Relaxed structures: Ga(010) on TiO2(101) (anatase structure)

The metal film is strained to fit the substrate, and the learned potential PET-MAD placed it. DFT then relaxed the substrate's upper half and the film's two nearest planes, with the rest of the film rigid.

The strained film alone (84 Ga atoms), relaxed in r2SCAN+rVV10:
84
Lattice="-8.0713 -7.0857 0 7.0059 -10.6286 0 0 0 31.6366" pbc="T T F"
Ga 1.409 -12.647 16.035
Ga -4.945 -10.421 16.294
Ga -1.808 -16.58 16.373
Ga -0.703 -6.027 16.425
Ga 0.277 -3.392 16.377
Ga 1.656 -7.226 16.501
Ga -2.242 -2.448 16.692
Ga 0.219 -14.887 16.775
Ga 3.919 -8.569 16.894
Ga -0.149 -10.694 17.04
Ga -2.434 -9.456 17.052
Ga 3.631 -5.63 17.472
Ga -4.629 -8.193 17.918
Ga -4.973 -5.608 18.232
Ga -0.37 -0.975 18.177
Ga 2.689 -13.685 18.35
Ga -0.193 -8.274 18.286
Ga -2.246 -14.365 18.381
Ga 2.017 -9.724 18.356
Ga 1.036 -5.045 18.424
Ga -0.009 -12.861 18.532
Ga -2.328 -11.645 18.509
Ga -2.444 -6.994 18.53
Ga -1.842 -4.466 18.459
Ga 4.022 -11.316 18.599
Ga 1.627 -2.589 18.9
Ga -0.535 -16.413 18.985
Ga 2.373 -7.245 19.246
Ga -1.982 -15.347 20.9
Ga 2.478 -13.828 20.9
Ga 0.582 -12.305 20.9
Ga -2.83 -11.297 20.9
Ga 5.042 -10.786 20.9
Ga -4.726 -9.774 20.9
Ga 1.63 -9.779 20.9
Ga -0.266 -8.256 20.9
Ga -3.679 -7.248 20.9
Ga 4.194 -6.737 20.9
Ga -5.575 -5.725 20.9
Ga 0.781 -5.73 20.9
Ga -1.115 -4.207 20.9
Ga -0.068 -1.681 20.9
Ga -0.799 -17.113 22.325
Ga 0.248 -14.587 22.325
Ga -1.648 -13.064 22.325
Ga 2.812 -11.545 22.325
Ga -0.6 -10.538 22.325
Ga -2.496 -9.015 22.325
Ga 3.86 -9.02 22.325
Ga -5.909 -8.008 22.325
Ga 1.964 -7.496 22.325
Ga -1.449 -6.489 22.325
Ga -3.345 -4.966 22.325
Ga 3.011 -4.971 22.325
Ga 1.115 -3.447 22.325
Ga -2.298 -2.44 22.325
Ga 1.007 -14.329 24.682
Ga -2.406 -13.322 24.682
Ga -4.302 -11.798 24.682
Ga 2.054 -11.804 24.682
Ga 0.158 -10.28 24.682
Ga 6.514 -10.285 24.682
Ga -3.255 -9.273 24.682
Ga 4.618 -8.762 24.682
Ga 1.205 -7.755 24.682
Ga -5.15 -7.749 24.682
Ga -0.691 -6.231 24.682
Ga -4.103 -5.224 24.682
Ga 0.357 -3.706 24.682
Ga -1.539 -2.182 24.682
Ga -1.223 -15.088 26.106
Ga 3.237 -13.57 26.106
Ga -0.176 -12.563 26.106
Ga -2.072 -11.039 26.106
Ga 4.284 -11.044 26.106
Ga -5.485 -10.032 26.106
Ga 2.388 -9.521 26.106
Ga -1.025 -8.514 26.106
Ga -2.921 -6.99 26.106
Ga 3.435 -6.995 26.106
Ga -6.333 -5.983 26.106
Ga 1.539 -5.472 26.106
Ga -1.873 -4.465 26.106
Ga 0.691 -1.423 26.106

The substrate's slab alone (84 O and 42 Ti atoms), relaxed in r2SCAN+rVV10:
126
Lattice="-8.0713 -7.0857 0 7.0059 -10.6286 0 0 0 31.6366" pbc="T T F"
O -1.062 -15.704 5.5
O 0.244 -12.161 5.5
O -3.912 -8.618 5.5
O 1.549 -8.618 5.5
O -2.607 -5.075 5.5
O 2.854 -5.076 5.5
O -1.302 -1.533 5.5
O -2.409 -13.196 6.119
O 3.052 -13.196 6.119
O -1.104 -9.653 6.119
O 4.357 -9.653 6.119
O -5.259 -6.11 6.119
O 0.202 -6.11 6.119
O 1.507 -2.567 6.119
Ti -2.572 -15.147 6.312
Ti -1.267 -11.604 6.312
Ti 4.194 -11.604 6.312
Ti -5.422 -8.061 6.312
Ti 0.039 -8.061 6.312
Ti -4.117 -4.518 6.312
Ti 1.344 -4.518 6.312
O 1.049 -14.469 6.902
O -3.107 -10.926 6.902
O 2.354 -10.926 6.902
O -7.262 -7.383 6.902
O -1.802 -7.383 6.902
O 3.659 -7.383 6.902
O -0.496 -3.841 6.902
Ti 0.05 -16.112 6.95
Ti -4.106 -12.57 6.95
Ti 1.355 -12.57 6.95
Ti -2.801 -9.027 6.95
Ti 2.66 -9.027 6.95
Ti -1.495 -5.484 6.95
Ti -0.19 -1.941 6.95
O -1.728 -15.458 7.853
O -0.423 -11.915 7.853
O 5.038 -11.915 7.853
O -4.579 -8.372 7.853
O 0.882 -8.372 7.853
O -3.273 -4.829 7.853
O 2.187 -4.829 7.853
O 0.379 -16.235 8.957
O -3.776 -12.692 8.957
O 1.685 -12.692 8.957
O -2.471 -9.149 8.957
O 2.99 -9.149 8.957
O -1.166 -5.606 8.957
O 0.14 -2.063 8.957
Ti -1.305 -15.614 9.723
Ti 0 -12.071 9.723
Ti -4.156 -8.528 9.723
Ti 1.305 -8.528 9.723
Ti -2.85 -4.986 9.723
Ti 2.611 -4.986 9.723
Ti -1.545 -1.443 9.723
O -1.001 -13.714 9.87
O -5.157 -10.171 9.87
O 0.304 -10.172 9.87
O 5.765 -10.172 9.87
O -3.851 -6.629 9.87
O 1.609 -6.629 9.87
O -2.546 -3.086 9.87
O -1.756 -11.424 10.398
O 3.704 -11.424 10.398
O -5.912 -7.881 10.398
O -0.451 -7.881 10.398
O 5.01 -7.881 10.398
O -4.607 -4.338 10.398
O 0.854 -4.338 10.398
Ti -2.793 -13.054 10.512
Ti 2.667 -13.054 10.512
Ti -1.488 -9.511 10.512
Ti 3.973 -9.511 10.512
Ti -5.644 -5.968 10.512
Ti -0.183 -5.968 10.512
Ti 1.123 -2.426 10.512
O -0.28 -15.992 11.332
O -4.435 -12.449 11.332
O 1.025 -12.449 11.332
O -3.13 -8.906 11.332
O 2.331 -8.906 11.332
O -1.825 -5.363 11.332
O -0.52 -1.82 11.332
O -2.33 -13.225 12.423
O 3.131 -13.225 12.423
O -1.024 -9.682 12.423
O 4.437 -9.682 12.423
O -5.18 -6.139 12.423
O 0.281 -6.139 12.423
O 1.586 -2.596 12.423
Ti 0.086 -16.127 13.365
O 0.383 -14.224 13.384
Ti -4.069 -12.584 13.365
Ti 1.392 -12.584 13.365
O -3.773 -10.681 13.384
O 1.688 -10.681 13.384
Ti -2.764 -9.041 13.365
Ti 2.697 -9.041 13.365
O -7.929 -7.138 13.384
O -2.468 -7.138 13.384
O 2.993 -7.138 13.384
Ti -1.459 -5.498 13.365
O -1.162 -3.595 13.384
Ti -0.153 -1.955 13.365
Ti -1.458 -13.545 13.938
Ti -5.614 -10.002 13.938
Ti -0.153 -10.003 13.938
Ti 5.308 -10.003 13.938
Ti -4.309 -6.46 13.938
Ti 1.152 -6.46 13.938
Ti -3.004 -2.917 13.938
O -1.629 -15.495 14.149
O -0.323 -11.952 14.149
O 5.137 -11.952 14.149
O -4.479 -8.409 14.149
O 0.982 -8.409 14.149
O -3.174 -4.866 14.149
O 2.287 -4.866 14.149
O -2.962 -12.992 14.79
O 2.498 -12.992 14.79
O -1.657 -9.449 14.79
O 3.804 -9.449 14.79
O -5.813 -5.906 14.79
O -0.352 -5.906 14.79
O 0.953 -2.363 14.79

The strained film alone (84 Ga atoms), relaxed in r2SCAN+rVV10:
84
Lattice="-8.0713 -7.0857 0 7.0059 -10.6286 0 0 0 31.6366" pbc="T T F"
Ga -1.491 -17.019 16.762
Ga 0.97 -13.915 16.751
Ga -2.34 -12.97 16.762
Ga 2.12 -11.451 16.762
Ga -4.339 -11.384 16.751
Ga 0.121 -9.866 16.751
Ga -3.189 -8.921 16.762
Ga 4.581 -8.348 16.751
Ga 1.271 -7.402 16.762
Ga -5.187 -7.335 16.751
Ga -0.728 -5.817 16.751
Ga -4.037 -4.872 16.762
Ga 0.423 -3.353 16.762
Ga -1.576 -1.768 16.751
Ga -1.283 -14.693 18.444
Ga 3.177 -13.174 18.444
Ga -0.088 -12.204 18.441
Ga 4.372 -10.685 18.441
Ga -2.131 -10.644 18.444
Ga -5.397 -9.673 18.441
Ga 2.329 -9.125 18.444
Ga -0.937 -8.155 18.441
Ga -2.98 -6.595 18.444
Ga 3.523 -6.636 18.441
Ga -6.245 -5.624 18.441
Ga 1.48 -5.076 18.444
Ga -1.785 -4.106 18.441
Ga 0.631 -1.027 18.444
Ga -1.971 -14.965 20.883
Ga -3.866 -13.441 20.883
Ga 2.49 -13.446 20.883
Ga 0.594 -11.923 20.883
Ga -2.819 -10.916 20.883
Ga 5.054 -10.405 20.883
Ga -4.715 -9.392 20.883
Ga 1.641 -9.397 20.883
Ga -0.255 -7.874 20.883
Ga -3.668 -6.867 20.883
Ga -5.564 -5.343 20.883
Ga 0.792 -5.348 20.883
Ga -1.104 -3.825 20.883
Ga -0.056 -1.299 20.883
Ga -0.788 -16.731 22.307
Ga 0.26 -14.206 22.307
Ga -1.636 -12.682 22.307
Ga 2.824 -11.164 22.307
Ga -0.589 -10.157 22.307
Ga -2.485 -8.633 22.307
Ga 3.871 -8.638 22.307
Ga -5.898 -7.626 22.307
Ga 1.975 -7.115 22.307
Ga -1.438 -6.108 22.307
Ga -3.334 -4.584 22.307
Ga 3.022 -4.589 22.307
Ga 1.126 -3.066 22.307
Ga -2.286 -2.059 22.307
Ga 1.018 -13.947 24.664
Ga -2.395 -12.94 24.664
Ga -4.291 -11.417 24.664
Ga 2.065 -11.422 24.664
Ga 0.169 -9.898 24.664
Ga 6.525 -9.904 24.664
Ga -3.243 -8.891 24.664
Ga 4.629 -8.38 24.664
Ga -5.139 -7.368 24.664
Ga 1.217 -7.373 24.664
Ga -0.679 -5.849 24.664
Ga -4.092 -4.842 24.664
Ga 0.368 -3.324 24.664
Ga -1.528 -1.8 24.664
Ga -1.212 -14.707 26.089
Ga 3.248 -13.188 26.089
Ga -0.165 -12.181 26.089
Ga -2.061 -10.658 26.089
Ga 4.295 -10.663 26.089
Ga -5.473 -9.65 26.089
Ga 2.399 -9.139 26.089
Ga -7.369 -8.127 26.089
Ga -1.013 -8.132 26.089
Ga -2.909 -6.609 26.089
Ga 3.447 -6.614 26.089
Ga -6.322 -5.601 26.089
Ga 1.551 -5.09 26.089
Ga -1.862 -4.083 26.089
